Relaxed surfaces of RePd (P4/mmm)

Miller indices refer to the conventional cell with roughly a = 2.7 Å, c = 4.1 Å. A slab's termination, or an adsorbate's site, needn't be the most stable one. Unless it was free, the lattice is the bulk crystal's, which may come from another functional.

A (101) slab (7 Pd and 7 Re atoms), relaxed in r2SCAN with the first 6 atoms held:
14
Lattice="2.6668 0 0 0 4.888 0 0 0 27.9295" pbc="T T F"
Re 0 1.978 11.73
Pd 1.333 4.422 11.73
Re 0 0.523 13.965
Pd 1.333 2.967 13.965
Pd 1.333 1.512 16.2
Re 0 3.956 16.2
Pd 1.333 2.542 7.198
Re 0 0.028 7.359
Re 0 3.538 9.37
Pd 1.333 1.102 9.53
Pd 1.333 4.832 18.399
Re 0 2.397 18.56
Re 0 1.018 20.571
Pd 1.333 3.393 20.731

A (001) slab (8 Pd and 8 Re atoms), relaxed in r2SCAN with the first 6 atoms held:
16
Lattice="2.6668 0 0 0 5.3335 0 0 0 30.9056" pbc="T T F"
Re 0 0 13.405
Re 0 2.667 13.405
Pd 1.333 1.333 15.453
Pd 1.333 4 15.453
Re 0 0 17.501
Re 0 2.667 17.501
Pd 1.333 4 7.537
Re 0 0.188 9.277
Re 0 2.478 9.277
Pd 1.333 4 11.327
Pd 1.333 1.333 11.424
Pd 1.333 4 19.482
Pd 1.333 1.333 19.579
Re 0 2.855 21.629
Re 0 5.145 21.629
Pd 1.333 1.333 23.368

A (110) slab (8 Pd and 8 Re atoms), relaxed in r2SCAN:
16
Lattice="3.7714 0 0 0 4.0964 0 0 0 27.7198" pbc="T T F"
Pd 1.886 2.048 7.102
Re 0 0 7.312
Re 1.886 0 8.836
Pd 0 2.048 9.103
Pd 1.886 2.048 10.983
Re 0 0 11.115
Re 1.886 0 12.758
Pd 0 2.048 12.916
Pd 1.886 2.048 14.804
Re 0 0 14.962
Re 1.886 0 16.605
Pd 0 2.048 16.737
Pd 1.886 2.048 18.617
Re 0 0 18.884
Re 1.886 0 20.408
Pd 0 2.048 20.618

A (103) slab (13 Pd and 13 Re atoms), relaxed in r2SCAN with the first 10 atoms held:
26
Lattice="2.6668 0 0 0 8.9881 0 0 0 29.1049" pbc="T T F"
Pd 1.333 3.987 12.122
Re 0 8.481 12.122
Pd 1.333 1.614 13.337
Re 0 6.108 13.337
Re 0 3.734 14.552
Pd 1.333 8.228 14.552
Re 0 1.36 15.768
Pd 1.333 5.854 15.768
Pd 1.333 3.481 16.983
Re 0 7.975 16.983
Pd 1.333 4.786 7.441
Re 0 8.893 7.375
Pd 1.333 2.142 8.383
Re 0 6.853 8.399
Re 0 4.168 9.681
Pd 1.333 8.832 9.821
Re 0 1.957 10.847
Pd 1.333 6.365 10.881
Pd 1.333 1.103 18.224
Re 0 5.51 18.258
Pd 1.333 7.624 19.283
Re 0 3.3 19.424
Re 0 0.615 20.706
Pd 1.333 5.326 20.722
Pd 1.333 2.682 21.664
Re 0 7.563 21.73
